Relaxed structures from a DFT study of Ag on Si's site in SiC (P63mc)

They can include metastable forms and reference structures, such as a clean host or a free molecule. Learned potentials proposed many of the starting structures, and made any amorphous part.

A periodic cell (AgC200Si199, net moment 3 μB), relaxed in r2SCAN:
400
Lattice="15.3893 0 0 -7.6947 13.3275 0 0 0 20.1545" pbc="T T T"
Si 12.311 0 0
Si -1.539 2.666 0
Si 10.772 2.666 0
Si -3.078 5.332 0
Si -0.001 5.331 0
Si 9.233 5.331 0
Si -4.617 7.997 0
Si -1.54 7.997 0
Si 1.538 7.997 0
Si 7.694 7.997 0
C 4.616 7.755 1.803
C 2.868 10.783 1.803
C 6.365 10.784 1.803
C 0.018 0.026 1.886
C 3.081 0.002 1.887
C 6.152 0.002 1.887
C 9.215 0.026 1.886
C 12.311 0.005 1.891
C -1.54 2.669 1.89
C 1.54 2.665 1.887
C 4.616 2.662 1.887
C 7.693 2.665 1.887
C 10.772 2.669 1.89
C -3.078 5.331 1.89
C -0.003 5.33 1.89
C 3.064 5.303 1.886
C 6.168 5.303 1.886
C 9.236 5.33 1.89
C -4.615 7.995 1.89
C -1.542 7.995 1.89
C 1.535 7.995 1.891
C 7.698 7.995 1.891
C -6.125 10.666 1.886
C -3.078 10.664 1.887
C -0.032 10.666 1.886
Si 0.003 1.789 2.521
Si 3.078 1.777 2.518
Si 6.154 1.777 2.518
Si 9.229 1.789 2.521
Si 12.311 1.782 2.521
Si -1.541 4.444 2.52
Si 1.53 4.434 2.521
Si 4.616 4.436 2.519
Si 7.702 4.434 2.521
Si 10.774 4.444 2.52
Si -3.078 7.106 2.52
Si -0.004 7.106 2.521
Si 3.059 7.081 2.524
Si 6.173 7.081 2.524
Si 9.237 7.106 2.521
Si -4.606 9.771 2.521
Si -1.551 9.772 2.521
Si 1.505 9.772 2.524
Ag 4.616 9.774 2.512
Si 7.727 9.772 2.524
Si -6.15 12.443 2.519
Si -3.078 12.44 2.518
Si -0.007 12.443 2.519
Si 3.062 12.469 2.524
Si 6.17 12.469 2.524
C 0 1.78 4.417
C 3.077 1.777 4.415
C 6.155 1.777 4.415
C 9.233 1.78 4.417
C 12.311 1.778 4.417
C -1.54 4.443 4.416
C 1.536 4.441 4.417
C 4.616 4.441 4.416
C 7.696 4.441 4.417
C 10.773 4.443 4.416
C -3.078 7.108 4.416
C -0.001 7.108 4.417
C 3.076 7.104 4.418
C 6.156 7.104 4.419
C 9.234 7.108 4.417
C -4.615 9.773 4.417
C -1.542 9.773 4.417
C 1.534 9.775 4.418
C 7.699 9.775 4.419
C -6.155 12.44 4.416
C -3.078 12.439 4.415
C -0.002 12.44 4.416
C 3.074 12.443 4.418
C 6.159 12.443 4.419
C 4.616 9.774 4.661
Si 0.003 0.003 5.041
Si 3.078 0.001 5.039
Si 6.154 0.001 5.039
Si 9.23 0.003 5.041
Si 12.311 0.001 5.041
Si -1.54 2.667 5.04
Si 1.539 2.666 5.04
Si 4.616 2.665 5.039
Si 7.694 2.666 5.04
Si 10.772 2.667 5.04
Si -3.078 5.331 5.04
Si -0.001 5.331 5.04
Si 3.077 5.327 5.041
Si 6.156 5.327 5.041
Si 9.234 5.331 5.04
Si -4.617 7.996 5.04
Si -1.54 7.996 5.04
Si 1.538 7.997 5.041
Si 7.694 7.997 5.041
Si -6.152 10.664 5.041
Si -3.078 10.663 5.04
Si -0.005 10.664 5.041
Si 4.616 7.973 5.066
Si 3.057 10.674 5.066
Si 6.176 10.674 5.066
C 0.002 0.002 6.931
C 3.078 0 6.929
C 6.155 0.001 6.929
C 9.23 0.002 6.931
C 12.311 0 6.93
C -1.539 2.666 6.929
C 1.539 2.666 6.929
C 4.616 2.665 6.929
C 7.694 2.666 6.929
C 10.772 2.666 6.929
C -3.078 5.332 6.929
C -0.001 5.331 6.929
C 3.077 5.329 6.931
C 6.156 5.329 6.931
C 9.233 5.331 6.929
C -4.617 7.997 6.929
C -1.54 7.997 6.929
C 1.538 7.997 6.93
C 7.694 7.997 6.93
C -6.153 10.664 6.931
C -3.078 10.663 6.929
C -0.003 10.664 6.931
C 4.617 7.982 6.957
C 3.064 10.67 6.957
C 6.169 10.67 6.957
Si 1.54 0.89 7.56
Si 4.616 0.889 7.559
Si 7.693 0.89 7.56
Si 10.771 0.889 7.56
Si 13.851 0.889 7.56
Si 0 3.554 7.559
Si 3.077 3.553 7.56
Si 6.156 3.553 7.56
Si 9.233 3.555 7.559
Si 12.311 3.555 7.559
Si -1.539 6.22 7.559
Si 1.539 6.219 7.56
Si 4.616 6.209 7.572
Si 7.694 6.219 7.56
Si 10.772 6.22 7.559
Si -3.078 8.885 7.559
Si -0.001 8.886 7.56
Si 3.076 8.884 7.567
Si 6.157 8.884 7.567
Si 9.234 8.886 7.56
Si -4.616 11.551 7.56
Si -1.541 11.551 7.56
Si 1.529 11.556 7.572
Si 4.616 11.553 7.567
Si 7.704 11.556 7.572
C 1.539 0.889 9.455
C 4.616 0.889 9.454
C 7.693 0.89 9.455
C 10.771 0.889 9.456
C 13.85 0.889 9.456
C -0.001 3.554 9.454
C 3.077 3.554 9.455
C 6.156 3.554 9.455
C 9.233 3.555 9.454
C 12.311 3.555 9.454
C -1.54 6.22 9.454
C 1.539 6.219 9.455
C 4.616 6.215 9.464
C 7.694 6.22 9.455
C 10.772 6.22 9.454
C -3.078 8.885 9.454
C -0.001 8.886 9.455
C 3.077 8.885 9.461
C 6.156 8.885 9.461
C 9.233 8.886 9.455
C -4.616 11.551 9.455
C -1.54 11.551 9.455
C 1.534 11.554 9.464
C 4.616 11.552 9.461
C 7.699 11.553 9.464
Si 0.001 0.002 10.081
Si 3.078 0 10.078
Si 6.155 0.001 10.077
Si 9.232 0.003 10.081
Si 12.311 0.002 10.079
Si -1.54 2.666 10.077
Si 1.538 2.666 10.077
Si 4.616 2.665 10.077
Si 7.694 2.666 10.077
Si 10.772 2.667 10.077
Si -3.078 5.332 10.077
Si -0.001 5.331 10.077
Si 3.076 5.329 10.081
Si 6.156 5.329 10.081
Si 9.233 5.331 10.077
Si -4.617 7.997 10.077
Si -1.54 7.997 10.077
Si 1.537 7.996 10.079
Si 4.616 7.995 10.08
Si 7.695 7.996 10.079
Si -6.154 10.662 10.081
Si -3.078 10.662 10.077
Si -0.003 10.662 10.08
Si 3.076 10.663 10.081
Si 6.157 10.663 10.081
C 0 0.002 11.968
C 3.077 0 11.966
C 6.155 0 11.966
C 9.233 0.002 11.968
C 12.311 0.002 11.968
C -1.54 2.667 11.966
C 1.538 2.666 11.966
C 4.616 2.666 11.966
C 7.695 2.666 11.966
C 10.772 2.667 11.966
C -3.078 5.331 11.966
C -0.001 5.331 11.966
C 3.076 5.331 11.968
C 6.156 5.331 11.968
C 9.234 5.331 11.966
C -4.617 7.996 11.966
C -1.54 7.996 11.966
C 1.537 7.996 11.967
C 4.616 7.996 11.968
C 7.695 7.996 11.967
C -6.155 10.662 11.968
C -3.078 10.662 11.966
C -0.002 10.662 11.968
C 3.077 10.663 11.968
C 6.156 10.663 11.968
Si -0.001 1.779 12.596
Si 3.077 1.778 12.596
Si 6.156 1.777 12.596
Si 9.233 1.779 12.596
Si 12.311 1.778 12.597
Si -1.54 4.443 12.597
Si 1.537 4.443 12.596
Si 4.616 4.443 12.596
Si 7.696 4.443 12.596
Si 10.772 4.443 12.597
Si -3.078 7.108 12.597
Si -0.001 7.108 12.597
Si 3.077 7.108 12.597
Si 6.156 7.108 12.597
Si 9.234 7.108 12.597
Si -4.616 9.773 12.596
Si -1.541 9.773 12.596
Si 1.538 9.774 12.597
Si 4.616 9.774 12.597
Si 7.695 9.773 12.597
Si -6.156 12.439 12.597
Si -3.078 12.439 12.596
Si -0.001 12.44 12.596
Si 3.077 12.44 12.597
Si 6.155 12.44 12.597
C -0.001 1.779 14.49
C 3.077 1.778 14.491
C 6.156 1.778 14.491
C 9.234 1.779 14.49
C 12.311 1.778 14.492
C -1.54 4.443 14.492
C 1.536 4.442 14.49
C 4.616 4.443 14.491
C 7.696 4.443 14.49
C 10.772 4.443 14.492
C -3.079 7.108 14.492
C -0.002 7.108 14.492
C 3.077 7.108 14.491
C 6.156 7.108 14.491
C 9.234 7.108 14.492
C -4.616 9.773 14.49
C -1.541 9.773 14.49
C 1.538 9.774 14.491
C 4.616 9.774 14.491
C 7.695 9.773 14.491
C -6.156 12.439 14.491
C -3.078 12.439 14.491
C -0.001 12.439 14.491
C 3.077 12.44 14.491
C 6.155 12.44 14.491
Si -0.001 0.002 15.111
Si 3.077 0 15.113
Si 6.155 0 15.113
Si 9.233 0.003 15.111
Si 12.311 0.001 15.114
Si -1.54 2.667 15.115
Si 1.538 2.666 15.114
Si 4.616 2.666 15.113
Si 7.695 2.666 15.114
Si 10.772 2.667 15.115
Si -3.078 5.332 15.116
Si -0.001 5.331 15.115
Si 3.075 5.33 15.111
Si 6.157 5.331 15.111
Si 9.234 5.331 15.115
Si -4.617 7.996 15.115
Si -1.54 7.997 15.115
Si 1.537 7.996 15.114
Si 4.616 7.997 15.113
Si 7.695 7.996 15.114
Si -6.154 10.661 15.111
Si -3.079 10.661 15.114
Si -0.003 10.661 15.111
Si 3.077 10.662 15.113
Si 6.155 10.663 15.113
C 0 0.005 16.997
C 3.078 0.001 17.002
C 6.155 0.001 17.002
C 9.232 0.005 16.997
C 12.311 0.002 17.002
C -1.54 2.666 17.005
C 1.538 2.666 17.002
C 4.616 2.665 17.002
C 7.695 2.666 17.002
C 10.772 2.667 17.005
C -3.078 5.331 17.005
C -0.001 5.331 17.005
C 3.074 5.329 16.997
C 6.159 5.329 16.997
C 9.233 5.331 17.004
C -4.617 7.997 17.004
C -1.54 7.997 17.005
C 1.537 7.996 17.003
C 4.616 7.995 17.001
C 7.695 7.996 17.002
C -6.152 10.661 16.997
C -3.079 10.662 17.002
C -0.005 10.661 16.997
C 3.075 10.663 17.001
C 6.157 10.663 17.001
Si 1.539 0.89 17.631
Si 4.616 0.889 17.632
Si 7.693 0.89 17.631
Si 10.772 0.889 17.634
Si 13.85 0.889 17.634
Si -0.001 3.554 17.635
Si 3.077 3.553 17.631
Si 6.156 3.553 17.631
Si 9.233 3.555 17.635
Si 12.311 3.555 17.636
Si -1.54 6.22 17.636
Si 1.538 6.22 17.634
Si 4.616 6.211 17.619
Si 7.694 6.22 17.633
Si 10.772 6.22 17.635
Si -3.079 8.885 17.635
Si -0.001 8.886 17.634
Si 3.076 8.884 17.63
Si 6.157 8.884 17.63
Si 9.233 8.886 17.633
Si -4.616 11.551 17.631
Si -1.541 11.551 17.631
Si 1.53 11.555 17.619
Si 4.616 11.553 17.63
Si 7.702 11.555 17.619
C 1.541 0.892 19.526
C 4.616 0.889 19.527
C 7.691 0.892 19.526
C 10.771 0.889 19.53
C 13.85 0.889 19.53
C -0.001 3.555 19.531
C 3.077 3.551 19.526
C 6.156 3.551 19.526
C 9.233 3.555 19.531
C 12.311 3.554 19.531
C -1.539 6.22 19.531
C 1.539 6.219 19.53
C 4.616 6.197 19.503
C 7.694 6.219 19.53
C 10.772 6.22 19.531
C -3.078 8.885 19.531
C -0.001 8.886 19.53
C 3.076 8.884 19.526
C 6.157 8.885 19.526
C 9.233 8.886 19.53
C -4.614 11.552 19.526
C -1.543 11.552 19.526
C 1.519 11.562 19.504
C 4.616 11.553 19.526
C 7.714 11.562 19.503
Si 0.005 0.004 20.149
Si 9.228 0.004 20.149
Si 3.076 5.325 20.149
Si 6.156 5.325 20.149
Si 4.616 7.978 20.122
Si -6.15 10.665 20.149
Si -0.007 10.665 20.149
Si 3.062 10.671 20.122
Si 6.171 10.672 20.122
Si 3.078 0.001 20.151
Si 6.154 0.001 20.151
Si 1.539 2.666 20.152
Si 4.616 2.665 20.151
Si 7.694 2.666 20.152
Si -3.079 10.663 20.152

A periodic cell (AgC200Si199, charge -1, net moment 2 μB), relaxed in r2SCAN:
400
Lattice="15.3893 0 0 -7.6947 13.3275 0 0 0 20.1545" pbc="T T T"
Si 0 -0.001 -0.002
Si 6.155 0 -0.002
Si 9.233 0 -0.002
Si 7.694 2.667 -0.001
Si -3.079 5.332 -0.002
Si 3.079 5.332 -0.002
Si 6.156 5.332 0
Si 9.233 5.332 0
Si -4.618 7.997 0
Si 4.617 7.997 0
Si 7.694 7.997 0.001
Si -6.156 10.661 0
Si -3.079 10.662 -0.001
Si 0 10.662 -0.002
Si 3.079 10.662 -0.001
Si 6.156 10.661 0
C 6.156 0 1.886
C 9.233 0 1.886
C 1.541 2.664 1.881
C 4.622 2.668 1.878
C 7.694 2.666 1.886
C 10.767 2.668 1.878
C 13.848 2.664 1.881
C -3.08 5.332 1.884
C 0 5.334 1.881
C 3.08 5.332 1.884
C 6.156 5.332 1.889
C 9.233 5.332 1.889
C -4.618 7.997 1.889
C -1.544 8 1.878
C 1.543 8 1.878
C 4.617 7.997 1.889
C 7.694 7.997 1.889
C -6.156 10.662 1.889
C -3.079 10.662 1.886
C 0 10.663 1.886
C 3.078 10.662 1.886
C 6.156 10.662 1.889
C -7.695 13.325 1.884
C -4.616 13.322 1.878
C 4.616 13.322 1.878
Si 0 1.775 2.514
Si 3.086 1.772 2.503
Si 6.156 1.777 2.517
Si 9.233 1.777 2.517
Si 12.302 1.772 2.503
Si -1.541 4.444 2.514
Si 1.54 4.444 2.514
Si 4.616 4.442 2.518
Si 7.694 4.443 2.52
Si 10.773 4.442 2.518
Si -3.077 7.108 2.518
Si 0 7.119 2.503
Si 3.077 7.108 2.518
Si 6.155 7.108 2.521
Si 9.233 7.108 2.521
Si -4.617 9.774 2.52
Si -1.54 9.774 2.517
Si 1.539 9.774 2.517
Si 4.616 9.774 2.52
Si 7.694 9.774 2.521
Si -6.156 12.44 2.518
Si -3.078 12.439 2.517
Si 0 12.439 2.518
Si 3.077 12.439 2.517
Si 6.155 12.44 2.518
C 0 1.774 4.401
C 3.097 1.766 4.377
C 6.159 1.776 4.411
C 9.23 1.776 4.411
C 12.291 1.766 4.377
C -1.542 4.444 4.401
C 1.541 4.444 4.401
C 4.616 4.442 4.413
C 7.694 4.443 4.415
C 10.772 4.442 4.413
C -3.077 7.109 4.413
C 0 7.131 4.377
C 3.077 7.109 4.413
C 6.155 7.108 4.416
C 9.233 7.108 4.416
C -4.617 9.774 4.415
C -1.54 9.777 4.411
C 1.54 9.777 4.411
C 4.617 9.774 4.415
C 7.694 9.774 4.416
C -6.155 12.44 4.413
C -3.076 12.437 4.411
C 0 12.439 4.412
C 3.075 12.437 4.411
C 6.155 12.44 4.413
Si 0 0.006 5.039
Si 3.081 0.002 5.034
Si 6.156 0 5.036
Si 9.233 0 5.036
Si 12.308 0.002 5.034
Si 1.551 2.659 5.01
Si 4.617 2.662 5.034
Si 7.694 2.665 5.038
Si 10.772 2.662 5.034
Si 13.838 2.659 5.01
Si -3.073 5.328 5.039
Si 0 5.346 5.01
Si 3.073 5.328 5.039
Si 6.154 5.33 5.04
Si 9.235 5.33 5.04
Si -4.615 7.996 5.04
Si -1.536 7.999 5.034
Si 1.535 7.999 5.034
Si 4.615 7.996 5.04
Si 7.694 7.997 5.04
Si -6.156 10.664 5.04
Si -3.077 10.663 5.038
Si 0 10.663 5.036
Si 3.077 10.663 5.038
Si 6.155 10.664 5.04
C 1.737 2.551 6.82
C 13.652 2.551 6.82
C 0 5.56 6.82
C 0 -0.001 6.928
C 6.158 -0.001 6.926
C 9.231 -0.001 6.926
C 4.643 2.663 6.925
C 7.694 2.665 6.927
C 10.746 2.663 6.925
C -3.079 5.332 6.928
C 3.079 5.332 6.928
C 6.157 5.333 6.929
C 9.232 5.333 6.929
C -1.55 8.021 6.925
C 1.55 8.021 6.925
C 4.618 7.997 6.929
C 7.694 7.997 6.928
C 10.77 7.997 6.929
C -3.077 10.663 6.927
C 0 10.665 6.926
C 3.077 10.663 6.927
C 6.156 10.66 6.929
C 9.233 10.66 6.929
C -4.602 13.306 6.925
C 4.601 13.306 6.925
Si 1.549 0.879 7.56
Si 4.619 0.887 7.557
Si 7.694 0.888 7.557
Si 10.77 0.887 7.557
Si 13.84 0.879 7.56
Ag 0 3.554 7.589
Si 3.091 3.55 7.56
Si 6.163 3.555 7.559
Si 9.226 3.555 7.559
Si 12.298 3.55 7.56
Si -1.543 6.233 7.56
Si 1.542 6.233 7.56
Si 4.614 6.218 7.559
Si 7.694 6.22 7.559
Si 10.775 6.218 7.559
Si -3.082 8.891 7.559
Si 0 8.888 7.557
Si 3.081 8.891 7.559
Si 6.156 8.885 7.559
Si 9.233 8.885 7.559
Si -4.614 11.544 7.559
Si 4.613 11.544 7.559
Si -1.539 11.551 7.557
Si 1.538 11.551 7.557
Si 7.694 11.553 7.559
C 1.54 0.893 9.459
C 4.617 0.888 9.455
C 7.694 0.889 9.454
C 10.772 0.888 9.455
C 13.848 0.893 9.459
C 3.075 3.551 9.459
C 6.156 3.554 9.456
C 9.233 3.554 9.456
C 12.314 3.551 9.459
C -1.535 6.219 9.459
C 1.534 6.219 9.459
C 4.615 6.219 9.456
C 7.694 6.22 9.455
C 10.774 6.219 9.456
C -3.078 8.886 9.456
C 0 8.886 9.455
C 3.078 8.886 9.456
C 6.155 8.885 9.455
C 9.233 8.885 9.455
C -4.617 11.55 9.456
C -1.539 11.551 9.454
C 1.539 11.551 9.454
C 4.616 11.55 9.456
C 7.694 11.552 9.456
C 0 3.554 9.725
Si 0 0.01 10.076
Si 3.074 0.005 10.078
Si 6.154 0.001 10.076
Si 9.234 0.001 10.076
Si 12.315 0.005 10.078
Si -1.526 2.673 10.118
Si 1.525 2.673 10.118
Si 4.611 2.667 10.078
Si 7.694 2.666 10.077
Si 10.778 2.667 10.078
Si -3.07 5.326 10.076
Si 0 5.316 10.118
Si 3.069 5.326 10.076
Si 6.154 5.331 10.077
Si 9.235 5.331 10.077
Si -4.616 7.995 10.077
Si -1.537 7.991 10.078
Si 1.537 7.991 10.078
Si 4.615 7.995 10.077
Si 7.694 7.997 10.077
Si -6.157 10.664 10.077
Si -3.078 10.662 10.077
Si 0 10.661 10.076
Si 3.078 10.662 10.077
Si 6.156 10.664 10.077
C 0 0.002 11.97
C 3.081 -0.001 11.972
C 6.156 0 11.967
C 9.233 0 11.967
C 12.308 -0.001 11.972
C 1.563 2.652 12.014
C 4.619 2.664 11.972
C 7.694 2.665 11.968
C 10.769 2.664 11.972
C 13.826 2.652 12.014
C -3.077 5.33 11.97
C 3.076 5.33 11.97
C 6.155 5.331 11.968
C 9.234 5.331 11.968
C 0 5.359 12.014
C -4.617 7.997 11.968
C -1.539 8 11.972
C 1.538 8 11.972
C 4.616 7.997 11.968
C 7.694 7.997 11.967
C -6.156 10.663 11.968
C -3.078 10.663 11.968
C 0 10.663 11.967
C 3.077 10.663 11.968
C 6.155 10.663 11.968
Si 0 1.78 12.609
Si 3.085 1.773 12.617
Si 6.156 1.778 12.597
Si 9.233 1.778 12.597
Si 12.303 1.773 12.617
Si -1.536 4.441 12.609
Si 1.536 4.441 12.609
Si 4.614 4.441 12.597
Si 7.694 4.443 12.596
Si 10.775 4.441 12.597
Si -3.076 7.107 12.597
Si 0 7.117 12.617
Si 3.075 7.107 12.597
Si 6.155 7.108 12.596
Si 9.234 7.108 12.596
Si -4.617 9.774 12.596
Si -1.54 9.774 12.597
Si 1.539 9.774 12.597
Si 4.616 9.774 12.596
Si 7.694 9.775 12.596
Si -6.156 12.442 12.597
Si -3.078 12.439 12.597
Si 0 12.439 12.596
Si 3.078 12.439 12.597
Si 6.156 12.442 12.597
C 0 1.775 14.506
C 3.087 1.772 14.511
C 6.157 1.777 14.494
C 9.232 1.777 14.494
C 12.302 1.772 14.511
C -1.541 4.444 14.506
C 1.54 4.444 14.506
C 4.617 4.442 14.495
C 7.694 4.443 14.493
C 10.772 4.442 14.495
C -3.078 7.109 14.495
C 0 7.119 14.511
C 3.077 7.109 14.495
C 6.155 7.108 14.493
C 9.233 7.108 14.493
C -4.617 9.774 14.493
C -1.54 9.775 14.494
C 1.539 9.775 14.494
C 4.616 9.774 14.493
C 7.694 9.774 14.493
C -6.155 12.439 14.495
C -3.077 12.438 14.494
C 0 12.439 14.493
C 3.076 12.438 14.494
C 6.155 12.439 14.495
Si 0 0 15.118
Si 6.156 0 15.115
Si 9.233 0 15.115
Si 1.541 2.664 15.12
Si 4.62 2.665 15.121
Si 7.694 2.665 15.115
Si 10.769 2.665 15.121
Si 13.848 2.664 15.12
Si -3.078 5.331 15.118
Si 0 5.334 15.12
Si 3.078 5.331 15.118
Si 6.155 5.331 15.115
Si 9.234 5.331 15.115
Si -4.617 7.997 15.115
Si -1.54 8 15.121
Si 1.539 8 15.121
Si 4.616 7.997 15.115
Si 7.694 7.997 15.114
Si -6.156 10.663 15.115
Si -3.078 10.662 15.115
Si 0 10.663 15.115
Si 3.077 10.662 15.115
Si 6.155 10.663 15.115
Si -4.615 13.326 15.121
Si 4.614 13.326 15.121
C 6.156 0 17.005
C 9.233 0 17.005
C 1.54 2.665 17.009
C 4.619 2.667 17.009
C 7.694 2.666 17.004
C 10.77 2.667 17.009
C 13.849 2.665 17.009
C -3.08 5.332 17.007
C 0 5.333 17.009
C 3.079 5.332 17.007
C 6.156 5.332 17.004
C 9.233 5.332 17.004
C -4.618 7.997 17.004
C -1.541 7.998 17.009
C 1.541 7.998 17.009
C 4.618 7.997 17.004
C 7.694 7.997 17.004
C -6.156 10.661 17.004
C -3.079 10.662 17.004
C 0 10.663 17.005
C 3.078 10.662 17.004
C 6.156 10.661 17.004
C -7.695 13.326 17.007
C -4.617 13.325 17.009
C 4.616 13.325 17.009
Si 1.539 0.888 17.636
Si 4.617 0.888 17.635
Si 7.694 0.889 17.634
Si 10.772 0.888 17.635
Si 13.85 0.888 17.636
Si 0 3.554 17.636
Si 3.078 3.555 17.636
Si 6.157 3.556 17.635
Si 9.232 3.556 17.635
Si 12.31 3.555 17.636
Si -1.54 6.22 17.636
Si 1.539 6.22 17.636
Si 4.617 6.22 17.635
Si 7.694 6.22 17.635
Si 10.771 6.22 17.635
Si -3.08 8.886 17.635
Si 0 8.886 17.635
Si 3.079 8.886 17.635
Si 6.156 8.885 17.635
Si 9.233 8.885 17.635
Si -4.618 11.549 17.635
Si 4.617 11.549 17.635
Si 7.694 11.55 17.635
Si -1.54 11.551 17.634
Si 1.539 11.551 17.634
C 1.539 0.887 19.529
C 4.617 0.888 19.529
C 7.694 0.889 19.53
C 10.772 0.888 19.529
C 13.85 0.887 19.529
C 0 3.554 19.529
C 3.079 3.555 19.529
C 6.158 3.556 19.528
C 9.231 3.556 19.528
C 12.31 3.555 19.529
C -1.54 6.22 19.529
C 1.54 6.22 19.529
C 4.618 6.221 19.53
C 7.694 6.221 19.531
C 10.771 6.221 19.53
C -3.081 8.886 19.528
C 0 8.886 19.529
C 3.08 8.886 19.528
C 6.156 8.885 19.531
C 9.233 8.885 19.531
C -4.618 11.548 19.528
C 4.617 11.548 19.528
C 7.694 11.549 19.53
C -1.54 11.55 19.53
C 1.539 11.55 19.53
Si 4.619 2.667 20.149
Si 10.77 2.667 20.149
Si -1.542 7.998 20.149
Si 1.541 7.998 20.149
Si -4.617 13.325 20.149
Si 4.617 13.325 20.149
Si -1.539 2.666 20.151
Si 1.539 2.666 20.151
Si 0 5.331 20.151
